Relaxed surfaces of PdAg (P63/mmc)

Miller indices refer to the conventional cell with roughly a = 2.8 Å, c = 9.2 Å. A slab's termination, or an adsorbate's site, needn't be the most stable one. Unless it was free, the lattice is the bulk crystal's, which may come from another functional.

A (0001) slab (4 Ag and 4 Pd atoms), relaxed in r2SCAN with the first 4 atoms held:
8
Lattice="2.8208 0 0 -1.4104 2.4429 0 0 0 30.6226" pbc="T T F"
Ag 0 1.629 11.835
Pd 0 0 14.153
Ag 1.41 0.814 16.47
Pd 0 0 18.788
Ag 1.41 0.814 7.218
Pd 0 0 9.516
Ag 0 1.629 21.109
Pd 0 0 23.403

A (10-10) slab (12 Ag and 12 Pd atoms), relaxed in r2SCAN:
24
Lattice="2.8208 0 0 0 9.2701 0 0 0 28.2429" pbc="T T F"
Ag 0 6.953 7.267
Pd 1.41 4.672 8.145
Pd 1.41 9.233 8.145
Ag 0 2.318 8.636
Ag 1.41 6.953 9.724
Pd 0 0.007 10.519
Pd 0 4.628 10.519
Ag 1.41 2.318 11.169
Ag 0 6.953 12.158
Pd 1.41 0.003 12.915
Pd 1.41 4.632 12.915
Ag 0 2.318 13.641
Ag 1.41 6.953 14.602
Pd 0 4.638 15.328
Pd 0 9.267 15.328
Ag 1.41 2.318 16.085
Ag 0 6.953 17.074
Pd 1.41 4.642 17.724
Pd 1.41 9.263 17.724
Ag 0 2.318 18.519
Ag 1.41 6.953 19.607
Pd 0 0.037 20.098
Pd 0 4.598 20.098
Ag 1.41 2.318 20.976

A (10-11) slab (28 Ag and 28 Pd atoms), relaxed in r2SCAN:
56
Lattice="2.8208 0 0 0 19.1731 0 0 0 30.9356" pbc="T T F"
Pd 0 19.104 7.472
Ag 0 16.432 8.128
Ag 1.41 6.949 8.19
Ag 1.41 2.116 8.424
Pd 0 4.518 8.501
Ag 0 11.591 8.517
Pd 1.41 14.005 8.496
Pd 0 8.956 9.569
Pd 1.41 18.477 9.668
Ag 0 6.325 10.574
Ag 1.41 15.865 10.558
Pd 1.41 3.845 10.786
Pd 0 13.408 10.798
Ag 0 1.418 10.854
Ag 1.41 10.984 10.895
Pd 1.41 8.346 11.932
Pd 0 17.907 11.969
Ag 1.41 5.679 12.932
Ag 0 15.259 12.929
Pd 0 3.227 13.116
Pd 1.41 12.809 13.128
Ag 1.41 0.798 13.258
Ag 0 10.378 13.28
Pd 0 7.718 14.282
Pd 1.41 17.3 14.306
Ag 0 5.053 15.299
Ag 1.41 14.646 15.292
Pd 1.41 2.615 15.468
Pd 0 12.201 15.468
Ag 0 0.177 15.636
Ag 1.41 9.757 15.643
Pd 1.41 7.103 16.629
Pd 0 16.684 16.653
Ag 1.41 4.431 17.678
Ag 0 14.024 17.656
Pd 0 2.002 17.82
Pd 1.41 11.593 17.808
Ag 0 9.143 18.007
Ag 1.41 18.723 18.003
Pd 0 6.496 18.966
Pd 1.41 16.056 19.003
Ag 1.41 13.418 20.041
Pd 1.41 1.384 20.15
Ag 0 3.811 20.081
Pd 0 10.994 20.137
Ag 1.41 8.537 20.377
Ag 0 18.078 20.361
Pd 1.41 5.925 21.267
Pd 0 15.446 21.367
Pd 0 0.711 22.435
Pd 1.41 10.397 22.439
Ag 0 12.811 22.418
Ag 1.41 3.114 22.511
Ag 1.41 17.454 22.746
Ag 0 7.97 22.807
Pd 0 5.298 23.463

A (10-12) slab (14 Ag and 14 Pd atoms), relaxed in r2SCAN:
28
Lattice="2.8208 0 0 0 10.4788 0 0 0 28.0869" pbc="T T F"
Ag 1.41 1.678 7.178
Pd 0 4.054 7.658
Pd 1.41 9.319 7.676
Ag 1.41 6.527 7.812
Ag 0 0.547 9.351
Pd 0 8.162 9.724
Pd 1.41 2.945 9.77
Ag 0 5.409 10.061
Ag 1.41 9.862 11.508
Pd 0 1.809 11.902
Pd 1.41 7.055 11.889
Ag 1.41 4.255 12.239
Ag 0 8.732 13.678
Pd 1.41 0.683 14.043
Pd 0 5.923 14.043
Ag 0 3.114 14.409
Ag 1.41 7.59 15.848
Pd 1.41 4.791 16.198
Pd 0 10.037 16.184
Ag 1.41 1.984 16.579
Ag 0 6.437 18.026
Pd 1.41 8.901 18.317
Pd 0 3.683 18.363
Ag 0 0.819 18.736
Ag 1.41 5.319 20.275
Pd 1.41 2.527 20.411
Pd 0 7.791 20.429
Ag 1.41 10.167 20.908

A (20-21) slab (36 Ag and 36 Pd atoms), relaxed in r2SCAN:
72
Lattice="2.8208 0 0 0 37.4008 0 0 0 25.2987" pbc="T T F"
Ag 1.41 7.049 7.291
Pd 0 37.365 7.443
Ag 0 25.595 7.464
Pd 0 4.666 7.825
Ag 1.41 2.272 8.024
Pd 1.41 23.227 8.049
Ag 0 20.839 8.319
Pd 0 9.181 8.478
Ag 0 34.804 8.473
Ag 1.41 16.213 8.596
Pd 1.41 27.777 8.552
Pd 0 13.844 9.145
Pd 1.41 32.458 9.132
Ag 1.41 11.444 9.293
Ag 0 30.06 9.33
Ag 0 6.693 9.718
Pd 0 18.371 9.691
Pd 1.41 37.01 9.694
Ag 1.41 25.329 9.903
Pd 1.41 4.273 10.165
Pd 0 22.933 10.403
Ag 0 1.872 10.513
Ag 1.41 20.549 10.748
Pd 1.41 8.892 10.825
Pd 0 27.555 10.904
Ag 0 15.884 11.046
Ag 1.41 34.538 10.978
Pd 1.41 13.475 11.476
Pd 0 32.147 11.473
Ag 0 11.088 11.801
Ag 1.41 29.771 11.849
Pd 0 36.744 12.033
Ag 1.41 6.362 12.124
Pd 1.41 18.06 12.1
Ag 0 25.042 12.33
Pd 0 3.964 12.525
Pd 1.41 22.65 12.774
Ag 1.41 1.573 12.969
Pd 0 8.554 13.198
Ag 0 20.253 13.175
Pd 1.41 27.271 13.266
Ag 0 34.245 13.45
Ag 1.41 15.527 13.498
Pd 0 13.14 13.823
Pd 1.41 31.868 13.826
Ag 1.41 10.73 14.253
Ag 0 29.477 14.321
Pd 1.41 36.46 14.395
Pd 0 17.723 14.474
Ag 0 6.066 14.551
Ag 1.41 24.743 14.786
Pd 1.41 3.681 14.896
Pd 0 22.342 15.134
Ag 0 1.286 15.396
Pd 1.41 8.243 15.608
Ag 1.41 19.921 15.581
Pd 0 27.005 15.605
Ag 0 15.171 16.005
Ag 1.41 33.955 15.969
Pd 1.41 12.771 16.154
Pd 0 31.557 16.166
Ag 0 10.402 16.703
Pd 0 36.238 16.747
Pd 1.41 17.433 16.82
Ag 1.41 29.211 16.825
Ag 1.41 5.776 16.98
Pd 0 3.387 17.25
Ag 0 24.343 17.275
Pd 1.41 21.949 17.474
Ag 1.41 1.02 17.835
Pd 1.41 26.65 17.855
Ag 0 19.566 18.008

A (20-23) slab (36 Ag and 36 Pd atoms), relaxed in r2SCAN:
72
Lattice="2.8208 0 0 0 39.8721 0 0 0 24.6232" pbc="T T F"
Pd 0 39.752 7.39
Ag 1.41 12.344 7.625
Ag 0 32.145 7.642
Ag 0 37.015 7.751
Pd 0 14.749 7.91
Ag 1.41 17.209 7.938
Pd 1.41 34.553 7.855
Pd 1.41 9.568 8.391
Pd 0 29.39 8.461
Ag 1.41 1.958 8.565
Ag 1.41 6.811 8.809
Pd 0 4.352 8.884
Ag 0 21.787 8.869
Ag 0 26.641 8.993
Pd 1.41 24.185 9.121
Pd 1.41 38.876 9.496
Pd 0 19.047 9.559
Ag 0 11.426 9.89
Ag 1.41 31.285 9.93
Pd 1.41 13.847 10.108
Pd 0 33.715 10.081
Ag 1.41 36.179 10.105
Ag 0 16.314 10.217
Pd 0 8.614 10.541
Pd 1.41 28.504 10.643
Ag 0 0.975 10.909
Pd 1.41 3.419 11.069
Ag 0 5.894 11.161
Ag 1.41 20.888 11.157
Pd 0 23.322 11.342
Ag 1.41 25.788 11.378
Pd 0 38.059 11.715
Pd 1.41 18.152 11.824
Ag 1.41 10.471 12.147
Ag 0 30.406 12.218
Pd 0 12.931 12.312
Pd 1.41 32.868 12.312
Ag 0 35.329 12.405
Ag 1.41 15.392 12.477
Pd 1.41 7.711 12.8
Pd 0 27.676 12.909
Ag 1.41 0.075 13.246
Pd 0 2.541 13.281
Ag 1.41 4.974 13.467
Ag 0 19.969 13.462
Pd 1.41 22.444 13.555
Ag 0 24.888 13.715
Pd 1.41 37.231 13.981
Pd 0 17.249 14.082
Ag 0 9.549 14.407
Pd 1.41 12.015 14.515
Ag 1.41 29.556 14.518
Pd 0 32.02 14.542
Ag 0 14.437 14.733
Ag 1.41 34.45 14.693
Pd 0 6.816 15.065
Pd 1.41 26.859 15.127
Pd 1.41 1.678 15.502
Ag 0 39.094 15.63
Pd 0 21.511 15.74
Ag 0 4.076 15.754
Ag 1.41 19.052 15.815
Ag 1.41 23.905 16.058
Pd 1.41 16.295 16.233
Pd 0 36.345 16.162
Ag 1.41 8.654 16.685
Pd 0 11.114 16.713
Pd 1.41 31.182 16.768
Ag 0 28.72 16.872
Ag 1.41 13.519 16.999
Ag 0 33.59 16.981
Pd 0 25.983 17.233
